Relaxed crystal structures

Zr3WN6 (R3), relaxed in r2SCAN:
{"group": "R3", "cell": {"a": 14.18, "c": 8.685}, "sites": [["W", "3a", 0, 0, 0.517], ["W", "9b", 1.0043, 0.503, 0.5255], ["Zr", "9b", 0.777, 0.0109, 0.4816], ["Zr", "9b", 0.2208, 0.9823, 0.5375], ["Zr", "9b", 0.22, 0.4815, 0.5369], ["Zr", "9b", 0.7765, 0.5079, 0.4832], ["N", "9b", 0.9263, 0.0699, 0.6281], ["N", "9b", 0.0745, 0.9307, 0.3905], ["N", "9b", 0.1549, 0.6033, 0.5564], ["N", "9b", 0.8322, 0.3957, 0.4495], ["N", "9b", 0.5192, 0.9896, 0.2649], ["N", "9b", 0.4808, 0.0142, 0.7371], ["N", "9b", 0.3974, 0.3411, 0.5698], ["N", "9b", 0.6045, 0.6564, 0.4499]]}
